Orthorhombic Sc4AlAs3Se3 from first principles

This crystal was derived from Al5As3Se3 (Pmm2; itself a constructed crystal) by replacing 80% of the Al by Sc in an ordered pattern.

Structure relaxed by r2SCAN in the program VASP. Also run on that structure: the hybrid HSE06 (VASP). Relaxed separately: PBEsol (VASP) and the machine-learned potential PET-OMat-S.

Computing times, on virtual CPUs of a shared AMD EPYC server
Method | k-points | One run
r2SCAN (VASP) | 6×2×4 | 4.1 min on 2 CPUs
PBEsol (VASP) | 6×2×4 | 3.4 min on 1 CPU
rMS-RPBEl (VASP) | 6×2×4 | 3.7 min on 2 CPUs
HSE06 (VASP) | 4×1×3 | 4.4 min on 6 CPUs
RS-DDH (VASP) | 4×1×3 | 3.8 min on 6 CPUs
PET-OMat-S | n/a | under 1 s on 1 CPU
One run is the wall time to compute the 11-atom cell from scratch, at fixed geometry with those k-points, plus any analysis of its bands, orbitals and charges, which differs between methods. One run of RS-DDH (VASP) leaves out the run for its permittivity.

Property | Method and value
Band gap (eV) | r2SCAN gives 1.62, HSE06 gives 2.16, PBEsol gives 1.30
Formation energy (eV/atom) | r2SCAN gives −1.230, PBEsol gives −0.955, PET-OMat-S gives −1.012
Volume per atom (Å³) | r2SCAN gives 28.57, PBEsol gives 27.73, PET-OMat-S gives 29.09
Bulk modulus (GPa) | r2SCAN gives 35, PET-OMat-S gives 30
Harmonic-mean electron mass (m_e) | r2SCAN gives 1.401, PBEsol gives 1.491
Long-wavelength refractive index | PBEsol gives 2.77

In r2SCAN the gap is indirect; the valence edge is mainly Se p; the conduction edge is mainly Sc d.

At 0 K, PBEsol finds almost no stiffness against one strain. Its r2SCAN energy of mixing from Al5As3Se3 and Sc5As3Se3 in the Pmm2 structure is +5 meV/atom.

The crystal is orthorhombic, Pmm2 (No. 25), with a = 4.172 Å, b = 12.478 Å, c = 6.036 Å. Its sites are Al 1a (0, 0, 0.004); Sc 2g (0, 0.3402, 0.012), 2h (1/2, 0.1675, 0.504); As 1c (1/2, 0, 0.234), 2g (0, 0.1621, 0.768); Se 1b (0, 1/2, 0.767), 2h (1/2, 0.3412, 0.272). Al has 4 As at 2.47 to 2.50 Å.